Relaxed structures: Im-3m Mo(100) on I4/mmm Ba2SnO4(001)

9 cells of Mo(100) on 5 of Ba2SnO4(001), with [010] along [2-10]; the film is strained by −1.9% and −1.9% in the plane and +1.3% along its normal. The learned potential PET-MAD placed the film on the substrate, for up to three pairs of terminations. DFT then relaxed up to 6 Å on each side of the interface, with the rest of the substrate held and the rest of the film rigid, and the same atoms of each slab alone.

The interface (Ba30Mo72O60Sn15), relaxed in r2SCAN+rVV10:
177
Lattice="4.1438 8.2876 0 -8.2876 4.1438 0 0 0 44.8" pbc="T T F"
O -0.004 0.004 6.816
O -4.148 4.147 6.816
O -0.004 4.147 6.816
O -4.148 8.291 6.816
O -0.004 8.291 6.816
Ba -2.071 2.072 6.914
Ba -6.215 6.216 6.914
Ba -2.071 6.216 6.914
Ba 2.072 6.216 6.914
Ba -2.071 10.36 6.914
Sn -0.004 0.001 8.855
O -4.146 2.074 8.858
O -0.002 2.074 8.858
O -6.219 4.144 8.858
Sn -4.148 4.145 8.855
O -2.075 4.144 8.858
Sn -0.004 4.145 8.855
O 2.069 4.144 8.858
O -4.146 6.217 8.858
O -0.002 6.217 8.858
Sn -4.148 8.289 8.855
O -2.075 8.288 8.858
Sn -0.004 8.289 8.855
O 2.069 8.288 8.858
O -4.146 10.361 8.858
Ba -2.076 2.071 10.8
Ba -6.22 6.215 10.8
Ba -2.076 6.215 10.8
Ba 2.068 6.215 10.8
Ba -2.076 10.359 10.8
O -0.001 0.005 10.924
O -4.145 4.149 10.924
O -0.001 4.149 10.924
O -4.145 8.292 10.924
O -0.001 8.292 10.924
O -2.072 2.072 13.421
O -6.216 6.216 13.421
O -2.072 6.216 13.421
O 2.072 6.216 13.421
O -2.072 10.359 13.421
Ba 0 0 13.545
Ba -4.144 4.144 13.545
Ba 0 4.144 13.545
Ba -4.144 8.288 13.545
Ba 0 8.288 13.545
O -4.144 2.072 15.492
Sn -2.072 2.072 15.492
O 0 2.072 15.492
O -6.216 4.144 15.492
O -2.072 4.144 15.492
O 2.072 4.144 15.492
Sn -6.216 6.216 15.492
O -4.144 6.216 15.492
Sn -2.072 6.216 15.492
O 0 6.216 15.492
Sn 2.072 6.216 15.492
O -2.072 8.288 15.492
O 2.072 8.288 15.492
O -4.144 10.359 15.492
Sn -2.072 10.359 15.492
Ba 0 0 17.438
Ba -4.144 4.144 17.438
Ba 0 4.144 17.438
Ba -4.144 8.288 17.438
Ba 0 8.288 17.438
O -2.072 2.072 17.562
O -6.216 6.216 17.562
O -2.072 6.216 17.562
O 2.072 6.216 17.562
O -2.072 10.359 17.562
O -0.115 4.206 19.99
O 0.151 8.184 19.995
O -4.079 3.923 20.136
O 3.996 8.356 20.076
O -4.112 8.501 20.094
Ba -2.127 2.09 20.196
Ba -6.267 6.182 20.188
Ba -2.111 6.214 20.172
Ba 2.19 6.205 20.189
Ba -2.091 10.393 20.264
O -4.191 6.208 21.679
Sn -0.011 4.172 21.998
Sn 0.069 8.21 22.005
O -6.341 4.204 22.111
Sn -0.063 0.068 22.174
O -0.095 2.122 22.235
O 1.948 4.099 22.151
Sn -4.161 4.192 22.25
Sn -4.141 8.236 22.197
O -1.922 8.169 22.154
O 0.024 10.187 22.303
O -4.188 10.498 22.273
O 0.11 6.214 22.402
O 2.042 8.293 22.428
O -1.918 4.244 22.473
Ba -6.175 6.192 24.113
Ba -2.058 10.245 24.098
Ba -2.155 2.12 24.224
Ba 2.135 6.093 24.217
Ba -2.084 6.382 24.26
O -0.03 0.299 24.389
O -0.247 8.145 25.025
O 0.633 3.962 25.096
O -4.604 3.264 25.633
O -3.86 8.071 25.662
Mo 0.01 0.215 26.361
Mo -0.223 8.01 26.929
Mo -5.997 3.845 27.045
Mo 0.811 3.919 26.991
Mo -4.498 6.791 27.137
Mo -3.346 9.385 27.117
Mo -3.448 2.663 27.152
Mo 2.441 6.813 27.243
Mo -1.824 5.303 27.263
Mo -1.129 3.188 28.537
Mo -6.676 5.981 28.491
Mo -3.875 4.619 28.647
Mo 0.249 5.964 28.583
Mo -2.497 7.356 28.624
Mo -5.303 8.72 28.644
Mo 1.66 8.773 28.57
Mo -1.148 10.066 28.617
Mo -3.88 11.45 28.766
Mo -0.431 1.14 30.191
Mo -3.194 2.516 30.243
Mo -5.959 3.909 30.228
Mo 0.92 3.888 30.214
Mo -1.815 5.274 30.25
Mo -4.607 6.661 30.244
Mo -0.435 8.037 30.222
Mo 2.294 6.661 30.255
Mo -3.206 9.405 30.265
Mo -1.134 3.206 31.769
Mo -3.901 4.583 31.793
Mo -6.67 5.962 31.774
Mo 0.253 5.964 31.787
Mo -2.513 7.342 31.797
Mo -5.28 8.718 31.782
Mo 1.641 8.736 31.782
Mo -1.129 10.106 31.776
Mo -3.893 11.488 31.826
Mo -0.446 1.131 33.396
Mo -3.208 2.512 33.396
Mo -5.971 3.893 33.396
Mo 0.936 3.893 33.396
Mo -1.827 5.275 33.396
Mo -4.589 6.656 33.396
Mo 2.317 6.656 33.396
Mo -0.446 8.037 33.396
Mo -3.208 9.418 33.396
Mo -1.135 3.204 34.958
Mo -3.898 4.585 34.958
Mo -6.66 5.966 34.958
Mo 0.246 5.966 34.958
Mo -2.516 7.347 34.958
Mo -5.279 8.729 34.958
Mo 1.628 8.729 34.958
Mo -1.135 10.11 34.958
Mo -3.898 11.491 34.958
Mo -0.443 1.13 36.634
Mo -3.205 2.512 36.634
Mo -5.968 3.893 36.634
Mo 0.939 3.893 36.634
Mo -1.824 5.274 36.634
Mo -4.586 6.655 36.634
Mo 2.32 6.655 36.634
Mo -0.443 8.037 36.634
Mo -3.205 9.418 36.634
Mo -1.125 3.204 38.038
Mo -3.888 4.586 38.038
Mo -6.65 5.967 38.038
Mo 0.256 5.967 38.038
Mo -2.506 7.348 38.038
Mo -5.269 8.729 38.038
Mo 1.638 8.729 38.038
Mo -1.125 10.111 38.038
Mo -3.888 11.492 38.038

The strained slab of Im-3m Mo(100) alone (Mo72), relaxed in r2SCAN+rVV10:
72
Lattice="4.1438 8.2876 0 -8.2876 4.1438 0 0 0 24" pbc="T T F"
Mo -0.574 1.394 6.565
Mo -3.185 2.321 6.565
Mo 0.959 3.702 6.565
Mo -6.044 3.922 6.635
Mo -1.903 5.303 6.634
Mo 2.245 6.685 6.634
Mo -4.715 6.92 6.565
Mo -0.574 8.299 6.566
Mo -3.188 9.226 6.565
Mo -3.961 4.616 7.994
Mo 0.183 5.998 7.993
Mo -3.961 11.523 7.994
Mo -1.206 3.264 8.05
Mo -6.712 5.97 8.051
Mo -2.568 7.351 8.051
Mo 1.576 8.733 8.05
Mo -5.35 8.79 8.051
Mo -1.206 10.171 8.05
Mo -0.505 1.158 9.65
Mo -4.649 6.683 9.65
Mo -3.271 9.457 9.65
Mo -3.272 2.55 9.65
Mo -6.032 3.926 9.691
Mo 0.872 3.932 9.65
Mo -1.888 5.308 9.691
Mo 2.255 6.689 9.691
Mo -0.505 8.064 9.65
Mo -1.197 3.236 11.23
Mo -3.96 4.617 11.21
Mo -6.722 5.998 11.23
Mo 0.184 5.998 11.21
Mo -2.578 7.38 11.23
Mo -5.34 8.761 11.23
Mo 1.566 8.761 11.23
Mo -1.197 10.142 11.23
Mo -3.96 11.523 11.21
Mo -0.507 1.164 12.832
Mo -3.269 2.545 12.832
Mo -6.032 3.926 12.832
Mo 0.875 3.926 12.832
Mo -1.888 5.308 12.832
Mo -4.651 6.689 12.832
Mo 2.256 6.689 12.832
Mo -0.507 8.07 12.832
Mo -3.269 9.451 12.832
Mo -1.196 3.237 14.394
Mo -3.959 4.618 14.394
Mo -6.721 5.999 14.394
Mo 0.185 5.999 14.394
Mo -2.578 7.38 14.394
Mo -5.34 8.762 14.394
Mo 1.566 8.762 14.394
Mo -1.196 10.143 14.394
Mo -3.959 11.524 14.394
Mo -0.504 1.163 16.07
Mo -3.266 2.545 16.07
Mo -6.029 3.926 16.07
Mo 0.878 3.926 16.07
Mo -1.885 5.307 16.07
Mo -4.648 6.688 16.07
Mo 2.259 6.688 16.07
Mo -0.504 8.07 16.07
Mo -3.266 9.451 16.07
Mo -1.186 3.237 17.474
Mo -3.949 4.619 17.474
Mo -6.711 6 17.474
Mo 0.195 6 17.474
Mo -2.568 7.381 17.474
Mo -5.33 8.763 17.474
Mo 1.576 8.763 17.474
Mo -1.186 10.144 17.474
Mo -3.949 11.525 17.474
